Crystal record: FeNb2S6 (Cc)

FeNb2S6 was built from FeTa2S6 (Cm; itself a constructed crystal) by replacing Ta by Nb, then rearranging the Fe and Nb atoms into a pattern of space group Cc.

r2SCAN+D3(BJ): meta-GGA DFT (our DFT code), gave the structure
rVV10: plane-wave DFT (our DFT code), relaxed for itself

Computing times, on virtual CPUs of a shared AMD EPYC server
Method | k-points | One run
r2SCAN+D3(BJ) (our DFT code) | 6×4×4 | 4.1 min on 2 CPUs
r2SCAN+D3(BJ) (VASP) | 6×4×4 | not given
rVV10 (our DFT code) | 6×4×4 | 2 min on 2 CPUs
r2SCAN+rVV10 (our DFT code) | 6×4×4 | 1.9 min on 4 CPUs
mTASK (VASP) | 6×4×4 | not given
HISS (our DFT code) | 6×4×4 | 5.8 min on 12 CPUs
HSE06+D3(BJ) (our DFT code) | 6×4×4 | 8.2 min on 12 CPUs
PBEsol+DMFT (w2dynamics) | 6×4×4 | not given
One run is the wall time to compute the 18-atom cell from scratch, at fixed geometry with those k-points, plus any analysis of its bands, orbitals and charges, which differs between methods. DMFT's k-points and times are for primitive cells, which can have fewer atoms, and one run covers its bands and all the iterations of its loop.

r2SCAN+D3(BJ) tends to overstate a metal's moments. The formation energy's elemental references include the S8 molecule. The density of states is a broadened average over interpolated bands, and can be 20% or more from the value at the Fermi level itself. The spins were started parallel, and another order may lie lower. In r2SCAN+D3(BJ) another ordering, of space group Cm, lies 29 meV/atom lower.

The crystal is monoclinic (Cc). Its primitive cell in fractional coordinates:
a, b, c = 5.663, 7.802, 7.802 Å; α, β, γ = 76.87°, 97.59°, 97.59°
S 0.2532 0.8988 0.8673
S 0.7711 0.3655 0.3744
S 0.8666 0.6257 0.6343
S 0.338 0.1316 0.1011
S 0.2752 0.1994 0.5477
S 0.7752 0.7143 0.0327
S 0.2711 0.5411 0.1989
S 0.7532 0.034 0.7321
S 0.367 0.4518 0.8002
S 0.867 0.9669 0.2851
S 0.3666 0.801 0.4591
S 0.838 0.2678 0.9649
Fe 0.9741 0.994 0.0054
Fe 0.4741 0.1721 0.8274
Nb 0.4855 0.4969 0.5035
Nb 0.9855 0.6701 0.3302
Nb 0.9816 0.3254 0.6745
Nb 0.4816 0.8411 0.1587

Property | r2SCAN+D3(BJ) | rVV10
Formation energy (eV/atom) | −0.995 | −0.943
Spin moment per atom (μB) | 0.06 | 0.07
Volume per atom (Å³) | 18.39 | 18.86
Density of states within 0.4 eV of E_F (states/eV per atom) | 0.28 | 0.40

It has no band gap in r2SCAN+D3(BJ), and the states at the Fermi level are mainly Nb d and S p. Dynamical mean-field theory (PBEsol+DMFT in w2dynamics; U = 6.6 eV and J = 0.82 eV on Fe d; U = 3 eV and J = 0.48 eV on Nb d; a static U of 3 eV on S p) describes the paramagnet at 600 K. Such results depend on U and J, and some true Mott insulators stay metals. The paramagnet is a metal whose quasiparticles are damped, so its mass enhancement is rough. It has a mass enhancement of 1.6 and no large unscreened d moment.